Relaxed structures from a DFT study of interstitial Cl in amorphous InGaZnO4 (cooled at 3 K/ps)

They can include metastable forms and reference structures, such as a clean host or a free molecule. Learned potentials proposed many of the starting structures, and made any amorphous part.

A periodic cell (ClGa24In24O96Zn24, charge -1), relaxed in r2SCAN:
169
Lattice="12.899 0 0 0 12.899 0 0 0 12.899" pbc="T T T"
O 11.207 3.435 0.025
O 5.181 3.802 0.23
O 7.82 4.593 0.222
O 5.388 6.594 0.213
O 1.775 2.827 0.288
O 2.233 7.775 0.557
O 7.917 8.047 0.611
O 0.311 5.189 0.747
O 8.561 10.985 0.74
Ga 9.609 7.445 0.856
Ga 6.226 5.131 1.036
Zn 2.067 0.869 1.055
O 6.886 1.673 1.105
O 3.261 10.275 1.123
Zn 3.525 3.488 1.167
In 4.359 8.361 1.154
Zn 1.41 9.577 1.22
In 8.393 0.164 1.332
Ga 5.194 1.052 1.258
In 12.853 3.258 1.432
In 9.731 4.393 1.372
Zn 10.317 10.18 1.375
O 5.269 12.109 1.59
Ga 11.539 0.168 1.708
In 1.748 6.192 1.834
Cl 11.903 7.938 1.873
Zn 7.516 9.564 1.878
O 3.668 1.727 2.029
O 0.161 1.23 2.07
O 10.101 1.186 2.18
O 9.437 6.345 2.406
Ga 3.702 11.466 2.423
O 2.92 4.658 2.495
O 11.258 11.425 2.486
O 5.764 9.101 2.598
O 2.193 12.489 2.711
O 11.399 3.991 2.782
O 6.07 5.4 2.823
O 3.415 7.358 2.863
O 9.227 9.389 2.949
O 8.607 3.634 2.952
O 1.321 9.625 3.143
O 8.024 12.161 3.209
Ga 1.06 0.715 3.687
O 5.642 1.41 3.689
Zn 10.092 2.406 3.716
Zn 12.015 5.556 3.692
O 0.88 6.667 3.673
Zn 7.164 2.559 3.847
In 7.933 5.502 3.764
In 4.166 5.616 3.887
Zn 10.022 7.926 3.922
Ga 2.063 8.151 4.028
In 9.698 11.203 4.023
Zn 6.271 12.472 3.97
Ga 3.87 1.957 4.126
O 1.938 2.22 4.122
O 4.554 11.266 4.092
Ga 5.078 9.392 4.265
In 0.17 10.448 4.637
O 12.71 12.586 4.562
O 4.106 3.646 4.895
O 8.63 1.905 5.02
O 11.29 6.846 4.993
O 8.463 7.035 5.046
O 3.51 8.812 5.022
O 11.084 9.866 5.018
O 11.381 2.091 5.224
O 7.223 4.112 5.216
O 0.028 4.523 5.342
Zn 1.934 3.755 5.405
O 6.388 9.247 5.52
O 5.212 6.253 5.6
Zn 3.365 11.917 5.566
O 2.397 5.724 5.745
O 0.961 8.556 5.74
O 3.615 0.883 5.754
O 6.953 12.343 5.815
O 9.96 12.414 5.811
Ga 11.599 0.396 5.881
Zn 5.564 4.194 6.033
In 0.39 6.552 5.951
Zn 6.746 7.404 6.014
Ga 8.389 0.498 6.147
O 1.589 11.178 6.1
Ga 11.679 3.57 6.226
Zn 9.849 6.48 6.31
Zn 8.437 3.369 6.51
O 10.101 4.545 6.502
Zn 11.011 9.389 6.842
In 2.608 9.342 6.875
In 6.288 10.768 6.921
O 4.175 10.852 7.004
O 1.867 2.899 7.234
In 3.762 6.002 7.241
Ga 3.077 1.529 7.414
O 12.489 0.511 7.468
O 7.914 1.556 7.624
O 7.362 6.965 7.794
O 10.264 7.846 7.757
O 5.303 4.644 7.863
O 11.858 10.67 7.933
O 0.03 6.197 8.008
O 3.519 7.859 8.003
In 0.822 11.833 8.028
O 11.935 3.391 8.083
O 7.786 10.163 8.222
O 4.589 2.064 8.347
O 8.389 4.099 8.471
Zn 10.366 4.58 8.535
O 2.663 0.119 8.646
Zn 6.196 1.023 8.572
In 0.965 4.337 8.571
O 5.777 12.062 8.719
O 2.179 10.352 8.783
Zn 11.788 1.575 8.895
O 2.946 4.957 8.932
In 8.506 8.26 8.877
Ga 3.971 11.325 8.856
In 6.756 5.477 9.13
Zn 11.742 7.218 9.152
Ga 8.503 2.457 9.337
Ga 4.288 3.649 9.276
O 5.084 9.749 9.411
O 9.967 1.377 9.634
Ga 4.181 8.189 9.681
Ga 11.298 10.732 9.68
Ga 6.744 10.572 9.757
O 10.72 5.635 10.098
O 11.528 8.927 10.135
O 0.066 11.598 10.228
O 7.138 1.572 10.252
O 5.306 6.895 10.306
O 3.066 2.751 10.546
O 5.71 4.116 10.47
O 9.82 11.374 10.496
O 0.49 4.264 10.621
O 7.99 6.475 10.564
O 7.809 9.14 10.626
O 12.482 1.575 10.695
O 2.693 8.399 10.774
O 3.614 11.525 10.788
Zn 8.459 12.863 10.752
In 3.21 0.731 10.878
In 1.83 10.352 10.904
O 8.973 3.473 11.048
Ga 9.144 5.286 11.268
O 6.987 11.607 11.255
O 0.074 7.135 11.502
Ga 0.017 0.031 11.56
Ga 1.942 3.771 11.592
Zn 4.684 5.374 11.62
In 10.577 1.86 11.685
Ga 1.919 7.08 11.773
In 6.685 7.789 11.824
Zn 8.864 10.291 11.848
In 12.049 5.251 11.863
O 2.757 5.434 11.926
Ga 12.038 8.713 11.91
In 7.033 2.719 12.102
O 1.719 0.014 12.232
O 4.728 0.658 12.33
O 8.81 1.022 12.356
O 0.473 9.893 12.442
In 5.175 11.403 12.394
O 5.391 9.34 12.486
O 10.169 5.971 12.701
O 10.373 8.972 12.703
O 11.554 0.075 12.776

A periodic cell (ClGa24In24O96Zn24, charge -1), relaxed in HSE06:
169
Lattice="12.899 0 0 0 12.899 0 0 0 12.899" pbc="T T T"
O 11.204 3.439 0.019
O 5.199 3.796 0.223
O 5.412 6.592 0.22
O 1.77 2.845 0.289
O 7.83 4.566 0.252
O 2.253 7.753 0.56
O 7.939 8.079 0.576
O 0.321 5.188 0.749
O 8.573 10.994 0.731
Ga 9.613 7.441 0.838
Ga 6.232 5.118 1.036
Zn 2.067 0.889 1.053
O 6.88 1.633 1.076
Ga 5.183 1.033 1.186
Zn 3.534 3.482 1.163
In 4.373 8.356 1.172
Zn 1.424 9.563 1.224
O 3.267 10.24 1.176
In 8.403 0.158 1.332
In 12.842 3.263 1.414
In 9.732 4.399 1.38
Zn 10.315 10.185 1.381
O 5.251 12.101 1.543
Ga 11.54 0.182 1.707
In 1.756 6.187 1.836
Cl 11.872 7.897 1.877
Zn 7.53 9.564 1.878
O 3.695 1.719 2.005
O 0.158 1.248 2.074
O 10.098 1.185 2.183
O 9.402 6.349 2.391
Ga 3.713 11.477 2.419
O 2.956 4.682 2.473
O 11.248 11.446 2.483
O 5.777 9.094 2.606
O 2.202 12.496 2.701
O 11.401 4.007 2.76
O 6.079 5.394 2.821
O 3.42 7.362 2.874
O 8.615 3.639 2.963
O 9.235 9.404 2.962
O 1.271 9.605 3.147
O 8.037 12.162 3.206
Ga 1.073 0.72 3.674
O 5.646 1.422 3.73
Zn 10.085 2.4 3.723
Zn 12.032 5.561 3.688
O 0.893 6.663 3.664
In 7.927 5.491 3.764
Zn 7.165 2.571 3.881
In 4.181 5.62 3.872
Zn 9.995 7.893 3.89
Ga 2.058 8.157 4.026
In 9.712 11.216 4.021
Zn 6.291 12.493 3.986
Ga 3.882 1.962 4.142
O 1.959 2.217 4.112
O 4.571 11.283 4.082
Ga 5.08 9.407 4.261
In 0.177 10.453 4.65
O 12.736 12.597 4.566
O 4.103 3.659 4.89
O 8.63 1.915 5.049
O 11.291 6.855 4.987
O 8.452 7.018 5.04
O 3.498 8.854 5.001
O 11.101 9.914 5.036
O 11.377 2.101 5.235
O 7.222 4.125 5.232
O 0.019 4.528 5.34
Zn 1.933 3.752 5.413
O 6.365 9.249 5.534
O 5.188 6.261 5.592
Zn 3.371 11.914 5.568
O 0.976 8.542 5.745
O 3.597 0.883 5.764
O 2.379 5.721 5.769
O 6.981 12.33 5.825
O 9.969 12.434 5.799
Ga 11.613 0.404 5.872
Zn 5.554 4.216 6.032
In 0.39 6.55 5.951
Zn 6.735 7.402 6.014
O 1.589 11.168 6.105
Ga 8.399 0.502 6.166
Ga 11.676 3.582 6.23
Zn 9.856 6.491 6.3
Zn 8.436 3.379 6.526
O 10.105 4.557 6.52
Zn 10.995 9.418 6.85
In 2.616 9.338 6.867
In 6.278 10.777 6.918
O 4.174 10.849 7.009
O 1.858 2.896 7.244
In 3.746 6.004 7.242
Ga 3.07 1.531 7.422
O 12.487 0.494 7.467
O 7.912 1.544 7.644
O 7.342 6.958 7.802
O 10.239 7.867 7.762
O 5.288 4.666 7.862
O 0.014 6.19 7.997
O 3.526 7.861 7.994
O 11.86 10.673 7.954
In 0.817 11.824 8.021
O 11.939 3.389 8.079
O 7.76 10.157 8.216
O 4.584 2.074 8.341
O 8.387 4.091 8.486
Zn 10.369 4.565 8.546
O 2.66 0.116 8.649
Zn 6.186 1.025 8.599
In 0.957 4.343 8.572
O 5.763 12.059 8.721
O 2.17 10.349 8.767
Zn 11.787 1.571 8.89
O 2.93 4.95 8.919
In 8.473 8.264 8.855
Ga 3.962 11.321 8.857
In 6.744 5.473 9.136
Zn 11.728 7.22 9.144
Ga 8.496 2.449 9.347
Ga 4.275 3.654 9.271
O 5.067 9.753 9.423
O 9.968 1.39 9.643
Ga 4.174 8.186 9.677
Ga 11.311 10.726 9.698
Ga 6.731 10.565 9.751
O 10.725 5.633 10.103
O 11.566 8.926 10.142
O 0.074 11.595 10.24
O 7.14 1.58 10.277
O 5.305 6.911 10.314
O 3.055 2.739 10.54
O 5.689 4.131 10.452
O 9.823 11.357 10.497
O 0.487 4.267 10.622
O 7.973 6.455 10.574
O 7.8 9.126 10.608
O 12.472 1.567 10.693
O 2.675 8.383 10.754
O 3.581 11.51 10.787
Zn 8.464 12.852 10.777
In 3.19 0.721 10.864
In 1.817 10.325 10.875
O 8.972 3.477 11.056
O 6.98 11.592 11.245
Ga 9.157 5.288 11.255
O 0.081 7.123 11.527
Ga 0.021 0.035 11.561
Ga 1.943 3.768 11.583
Zn 4.692 5.378 11.626
In 10.585 1.863 11.682
Ga 1.925 7.071 11.778
In 6.678 7.793 11.821
Zn 8.871 10.262 11.845
In 12.056 5.251 11.871
O 2.76 5.427 11.908
Ga 12.057 8.705 11.915
In 7.077 2.718 12.121
O 1.717 0.047 12.228
O 4.717 0.629 12.282
O 8.834 1.024 12.364
O 0.497 9.875 12.435
In 5.167 11.388 12.364
O 5.378 9.333 12.49
O 10.167 5.961 12.698
O 10.399 8.972 12.708
O 11.569 0.09 12.781
